Relaxed point defects in Zr8C4O3 (C2/m)

Each is one defect in a periodic cell, named by the atoms that it adds and removes. Nearby atoms may have rearranged, and its site needn't be the most stable one. Unless it was free, the lattice is the bulk crystal's, which may come from another functional.

One interstitial N atom (C20NO15Zr40), relaxed in PBEsol with the lattice free:
76
Lattice="0.0021 9.2458 -0.0006 -4.5745 13.8671 9.2301 13.8058 -27.734 -4.6289" pbc="T T T"
O 11.493 -18.452 -2.373
O 9.199 -16.141 -2.371
Zr 11.494 -16.079 -2.352
Zr 9.244 -13.83 -2.429
C 11.502 -13.829 -2.366
O 9.209 -11.512 -2.357
Zr 11.501 -20.825 -2.348
Zr 9.155 -9.205 -2.293
C 11.513 -20.762 -0.058
C 11.522 -16.144 -0.066
C 6.908 -11.517 -0.051
Zr 6.943 -9.208 -0.062
C 9.211 -9.206 -0.063
C 6.9 -6.899 -0.059
C 4.612 -4.586 -0.056
Zr 6.869 -4.584 -0.052
Zr 4.606 -2.343 -0.053
C 2.3 2.348 -0.052
Zr 2.326 4.659 -0.08
Zr 11.479 -18.453 -0.049
Zr 9.209 -16.204 -0.011
Zr 9.21 -11.455 -0.037
Zr 4.601 -6.829 -0.047
C 2.31 -2.273 -0.045
Zr 2.246 0.038 -0.037
Zr 9.284 -9.158 2.197
Zr 6.95 -6.82 2.247
Zr 4.649 -4.587 2.18
Zr 6.907 -2.357 2.247
O 4.615 -2.271 2.247
O 0.008 2.37 2.241
O 2.272 4.658 2.235
Zr 0.05 9.278 2.191
Zr 9.174 -13.868 2.326
O 9.204 -11.488 2.274
O 6.933 -9.213 2.271
O 4.606 -6.902 2.255
N 9.214 -6.904 2.26
C 6.912 -4.587 2.255
Zr 2.317 -2.194 2.267
C 2.306 0.035 2.257
Zr 4.565 0.038 2.332
Zr 2.317 2.265 2.265
Zr -0.07 4.659 2.324
O 0.016 6.939 2.251
Zr 9.226 -6.851 4.511
C 9.224 -13.831 4.557
Zr 9.224 -11.571 4.551
Zr 6.898 -9.208 4.593
O 9.228 -9.207 4.559
C 6.913 -6.892 4.572
Zr 6.972 -4.584 4.553
C 6.919 -2.275 4.563
Zr 4.617 -2.206 4.555
Zr 2.349 0.037 4.563
C 4.61 0.039 4.568
C 2.315 2.349 4.564
Zr 4.618 2.284 4.556
C 0.012 4.658 4.576
Zr 2.283 4.659 4.568
Zr 0.014 6.906 4.565
C 2.316 6.969 4.562
Zr 0.017 11.656 4.562
Zr -2.254 13.905 4.56
Zr 0.071 4.658 6.799
O 2.327 0.038 6.873
Zr 2.329 2.422 6.87
C 2.327 4.66 6.87
Zr 2.327 6.899 6.867
O 0.017 6.964 6.879
C -2.282 9.284 6.879
Zr -0.017 9.282 6.94
Zr -2.322 11.539 6.862
O 0.03 11.601 6.873
O -2.267 13.905 6.888
Zr -2.281 16.277 6.863
